Relaxed surfaces of RhBa24Sb5I30 (C2/m)

Miller indices refer to the conventional cell with roughly a = 21.5 Å, b = 15.1 Å, c = 19.1 Å, beta = 109.6°. A slab's termination, or an adsorbate's site, needn't be the most stable one. Unless it was free, the lattice is the bulk crystal's, which may come from another functional.

A (100) slab (24 Ba, 30 I, 1 Rh and 5 Sb atoms), relaxed in r2SCAN:
60
Lattice="15.1642 0 0 0 19.528 0 0 0 22.9898" pbc="T T F"
I 0 13.873 7.948
I 0 4.064 7.956
I 5.051 4.072 7.954
I 10.113 4.072 7.954
I 0 8.769 7.953
I 5.052 8.761 7.953
I 10.112 8.761 7.953
I 5.102 13.869 7.986
I 10.063 13.869 7.986
I 0 18.524 7.966
I 5.09 18.54 8.017
I 10.074 18.54 8.017
Ba 2.523 6.417 8.141
Ba 7.582 6.416 8.142
Ba 12.641 6.417 8.141
Ba 2.548 16.198 8.136
Ba 12.616 16.198 8.136
Ba 7.582 16.208 8.505
I 2.573 1.483 11.515
I 7.582 1.517 11.493
I 12.591 1.483 11.515
Ba 0 4.02 11.496
Ba 5.044 4.043 11.495
Ba 10.12 4.043 11.495
Sb 2.514 6.418 11.495
Sb 7.582 6.418 11.495
Sb 12.65 6.418 11.495
Ba 0 8.817 11.494
Ba 5.044 8.793 11.495
Ba 10.12 8.793 11.495
I 7.582 11.319 11.497
I 2.573 11.354 11.475
I 12.591 11.354 11.475
Ba 0 13.815 11.486
Ba 5.178 13.926 11.479
Ba 9.986 13.926 11.479
Sb 2.562 16.182 11.495
Rh 7.582 16.182 11.495
Sb 12.603 16.182 11.495
Ba 5.178 18.438 11.511
Ba 9.986 18.438 11.511
Ba 0 18.549 11.504
Ba 7.582 16.156 14.485
Ba 2.523 6.419 14.849
Ba 7.582 6.42 14.848
Ba 12.641 6.419 14.849
Ba 2.548 16.166 14.854
Ba 12.616 16.166 14.854
I 0 4.068 15.037
I 5.052 4.076 15.037
I 10.112 4.076 15.037
I 0 8.772 15.034
I 5.051 8.764 15.036
I 10.113 8.764 15.036
I 0 13.84 15.024
I 5.09 13.824 14.973
I 10.074 13.824 14.973
I 0 18.492 15.041
I 5.102 18.495 15.004
I 10.063 18.495 15.004

A (001) slab (48 Ba, 60 I, 2 Rh and 10 Sb atoms), relaxed in r2SCAN with the first 66 atoms held:
120
Lattice="13.2638 0 0 -4.0729 24.8846 0 0 0 34.3936" pbc="T T F"
Rh 4.926 3.432 12.51
Sb 2.058 7.549 12.51
Sb -0.874 11.757 12.51
Rh 9.521 15.874 12.51
Sb 6.653 19.991 12.51
Sb 3.721 24.2 12.51
Ba 2.452 1.708 13.408
Ba 7.047 14.151 13.408
Ba -0.644 5.715 13.652
Ba 9.733 9.858 13.652
I 4.002 12.029 13.682
Ba 3.952 18.157 13.652
Ba 1.065 22.301 13.652
I 8.598 24.471 13.682
I 9.698 3.625 13.801
I 6.76 7.842 13.801
I 1.03 16.067 13.801
I -1.908 20.284 13.801
Ba 6.792 1.83 14.644
Ba 4.07 5.737 14.644
Ba -1.876 14.273 14.644
Ba 8.666 18.18 14.644
Ba 1.208 10.082 14.743
Ba 5.804 22.525 14.743
I 1.372 3.919 15.797
I 8.747 12.371 15.797
I 5.967 16.361 15.797
I 0.079 24.813 15.797
I 11.762 8.195 15.873
I 3.094 20.637 15.873
I 8.984 0.163 17.109
I 6.183 4.307 17.121
I 3.266 8.371 17.109
I 0.315 12.606 17.109
I -2.486 16.75 17.121
I 7.861 20.813 17.109
I 0.601 0.419 18.438
I 10.996 4.57 18.423
I 8.096 8.732 18.423
I 5.196 12.861 18.438
I 2.328 17.012 18.423
I -0.572 21.174 18.423
Ba 8.285 2.677 19.537
Ba 5.381 6.844 19.537
Ba 2.486 10.973 19.515
Ba -0.384 15.119 19.537
Ba 9.977 19.287 19.537
Ba 7.082 23.415 19.515
I 5.503 0.76 20.571
I 2.619 4.899 20.571
I -0.279 9.047 20.562
I 10.099 13.202 20.571
I 7.215 17.342 20.571
I 4.317 21.489 20.562
Ba -0.311 2.856 20.68
Ba 10.057 7.007 20.668
Ba 7.167 11.161 20.68
Ba 4.284 15.299 20.68
Ba 1.389 19.449 20.668
Ba -1.501 23.603 20.68
Sb 10.286 0.99 21.801
Sb 7.389 5.148 21.801
Sb 4.492 9.306 21.801
Sb 1.618 13.432 21.801
Sb -1.279 17.59 21.801
Sb 9.087 21.748 21.801
I 3.595 2.502 8.119
I 11.129 10.98 8.076
I 5.492 19.074 8.072
I 8.527 2.968 9.248
I 2.737 11.141 9.163
I -0.176 15.412 9.248
I -2.93 19.388 9.244
I 7.297 23.573 9.169
I 5.729 6.965 9.252
Ba -0.083 9.356 10.219
Ba 4.644 21.544 10.228
Ba 10.458 13.431 10.302
Ba 7.559 17.608 10.299
Ba 5.718 1.295 10.437
Ba 3.192 4.907 10.439
I 0.148 3.264 11.238
I 7.672 11.477 11.223
I 4.767 15.662 11.214
I -0.957 23.901 11.231
I 10.476 7.288 11.328
Ba 10.489 1.135 11.396
Ba 4.699 9.441 11.4
Ba 1.834 13.609 11.386
I 1.775 19.728 11.35
Ba 9.328 21.897 11.382
Ba 7.484 5.213 11.6
Ba -1.345 17.546 11.656
Ba 4.729 3.295 22.906
Ba 1.814 7.427 22.913
Ba -1.051 11.586 22.898
Ba 9.303 15.721 22.922
Ba 6.43 19.886 22.897
Ba 3.524 24.011 22.913
I 1.797 1.23 23.035
I 12.141 5.404 23.028
I 9.281 9.52 23.022
I 6.366 13.699 23.042
I 3.499 17.82 23.023
I 0.586 21.99 23.029
Ba 9.452 3.351 24.093
Ba 6.425 7.712 24.092
Ba 3.669 11.651 24.102
Ba 0.651 16.001 24.092
Ba -2.109 19.947 24.094
Ba 8.135 24.295 24.101
I 6.644 1.555 25.155
I 3.773 5.701 25.152
I 0.858 9.852 25.156
I -1.999 13.987 25.152
I 8.344 18.155 25.155
I 5.478 22.284 25.153
I 11.568 1.904 26.292
I 5.79 10.195 26.293
I 0.004 18.488 26.288

A (201) slab (48 Ba, 60 I, 2 Rh and 10 Sb atoms), relaxed in r2SCAN with the first 81 atoms held:
120
Lattice="15.1642 0 0 -7.5821 25.109 0 0 0 36.2613" pbc="T T F"
Ba -2.522 20.725 12.926
Ba 2.522 20.725 12.926
Ba 7.582 20.714 12.921
Ba 5.201 12.464 13.042
Ba 9.963 12.464 13.042
Ba 0 12.628 13.008
I -5.06 23.003 13.916
I 0 23.015 13.917
I 5.06 23.003 13.916
I 7.582 14.912 14.029
I -2.581 14.856 14.074
I 2.581 14.856 14.074
I 5.012 6.808 14.174
I 10.152 6.808 14.174
I 0 6.808 14.35
Ba 7.582 9.107 14.898
Ba -5.043 17.234 15.068
Ba 0 17.207 15.064
Ba 5.043 17.234 15.068
Ba -2.525 9.12 15.247
Ba 2.525 9.12 15.247
I 7.582 2.378 15.967
I 2.432 2.493 15.954
I 12.732 2.493 15.954
Sb -2.514 19.365 16.089
Sb 2.514 19.365 16.089
Sb 7.582 19.365 16.089
I 5.15 11.128 16.225
I 10.014 11.128 16.225
I 0 11.243 16.212
Ba 5.057 4.502 16.932
Ba 10.107 4.502 16.932
Ba -5.043 21.497 17.111
Ba 0 21.523 17.115
Ba 5.043 21.497 17.111
Ba 0 4.515 17.281
I 7.582 6.814 17.829
I 2.57 6.814 18.005
I 12.594 6.814 18.005
I 7.582 23.818 18.15
I -2.581 23.874 18.105
I 2.581 23.874 18.105
I 0 15.715 18.262
I 5.06 15.727 18.263
I 10.105 15.727 18.263
Ba 2.381 1.158 19.137
Ba 12.783 1.158 19.137
Ba 7.582 0.993 19.171
Ba -2.522 18.006 19.253
Ba 2.522 18.006 19.253
Ba 7.582 18.017 19.258
I -2.536 11.314 19.926
I 2.536 11.314 19.926
I 7.582 11.312 19.95
Rh 0 3.151 20.117
Sb 5.017 3.151 20.117
Sb 10.147 3.151 20.117
I -5.046 20.097 20.307
I 0 20.099 20.283
I 5.046 20.097 20.307
Ba 0 13.394 20.975
Ba 5.061 13.406 20.981
Ba 10.104 13.406 20.981
Ba 2.381 5.145 21.096
Ba 12.783 5.145 21.096
Ba 7.582 5.309 21.063
I -2.523 15.684 21.97
I 2.523 15.684 21.97
I 7.582 15.696 21.971
I 5.002 7.537 22.128
I 10.163 7.537 22.128
I 0 7.593 22.084
I -5.012 24.598 22.228
I 5.012 24.598 22.228
I 0 24.597 22.404
Ba 0 1.788 22.952
Ba -2.54 9.914 23.122
Ba 2.54 9.914 23.122
Ba 7.582 9.888 23.118
Ba 5.057 1.801 23.301
Ba 10.107 1.801 23.301
I 5.118 9.785 7.859
I 10.046 9.785 7.859
I 0 9.613 7.956
Ba -2.554 11.781 8.997
Ba 2.554 11.781 8.997
Ba 7.582 11.738 9.313
I 0 13.968 9.72
I 5.049 13.983 9.882
I 10.115 13.983 9.882
I 7.582 6.088 10.099
Ba 5.398 8.453 11.083
Ba 9.766 8.453 11.083
Ba 0 8.358 11.201
I 0 18.648 11.802
I -5.046 18.661 11.796
I 5.046 18.661 11.796
Sb -2.576 10.35 12.038
Sb 2.576 10.35 12.038
Rh 7.582 10.398 11.963
Sb 5.088 12.034 24.093
Sb 10.076 12.034 24.093
Sb 0 12.133 24.119
I 2.436 3.786 24.317
I 12.728 3.786 24.317
I 7.582 3.887 24.316
Ba -2.696 14.166 25.204
Ba 2.696 14.166 25.204
Ba 7.582 14.372 25.322
I 4.974 16.454 26.052
I 10.19 16.454 26.052
I 7.582 8.345 26.303
I -2.516 8.382 26.303
I 2.516 8.382 26.303
Ba 0 10.606 27.121
Ba 5.074 10.572 27.129
Ba 10.091 10.572 27.129
I 7.582 12.544 28.394
I -2.532 12.591 28.352
I 2.532 12.591 28.352

A (20-1) slab (24 Ba, 30 I, 1 Rh and 5 Sb atoms), relaxed in r2SCAN with the first 30 atoms held:
60
Lattice="15.1642 0 0 7.5821 19.2122 0 0 0 29.6253" pbc="T T F"
Sb 2.565 2.764 12.218
Rh 7.582 2.764 12.218
Sb 12.599 2.764 12.218
I 7.582 13.92 13.237
I 12.642 13.912 13.246
I 17.687 13.912 13.246
Ba 5.201 0.856 13.355
Ba 9.963 0.856 13.355
Ba 15.164 0.795 13.512
I 15.164 6.665 13.831
I 5.15 6.613 13.935
I 10.014 6.613 13.935
Ba 5.061 11.841 14.617
Ba 10.104 11.841 14.617
Ba 15.164 11.83 14.624
I 10.163 17.899 14.799
I 20.166 17.899 14.799
Ba 7.582 4.398 14.906
I 15.164 17.906 14.87
Ba 2.525 4.698 15.086
Ba 12.639 4.698 15.086
I 7.582 9.836 15.811
I 12.628 9.817 15.796
I 17.7 9.817 15.796
Ba 7.582 15.788 16.23
Ba 12.625 15.771 16.251
Ba 17.704 15.771 16.251
I 5.012 2.539 16.44
I 10.152 2.539 16.44
I 15.164 2.686 16.536
I 5.058 2.939 8.017
I 10.106 2.939 8.017
I 15.164 2.952 7.978
Ba 2.551 0.979 9.362
Ba 12.613 0.979 9.362
Ba 7.582 1.205 9.615
I 7.582 6.795 9.706
I 7.582 18.176 10.444
I 12.703 18.172 10.414
I 17.625 18.172 10.414
Ba 15.164 4.609 11.024
Ba 5.386 4.628 11.08
Ba 9.778 4.628 11.08
Sb 10.074 13.739 17.432
Sb 20.254 13.739 17.432
Sb 15.164 13.638 17.473
Ba 12.465 11.743 18.783
Ba 17.863 11.743 18.783
Ba 7.582 11.536 18.914
I 12.647 17.609 19.241
I 17.681 17.609 19.241
I 7.582 17.651 19.215
I 4.965 9.515 19.849
I 10.199 9.515 19.849
Ba 10.086 15.517 20.295
Ba 15.164 15.479 20.297
Ba 20.242 15.517 20.295
I 12.625 13.651 21.742
I 17.704 13.651 21.742
I 7.582 13.694 21.772
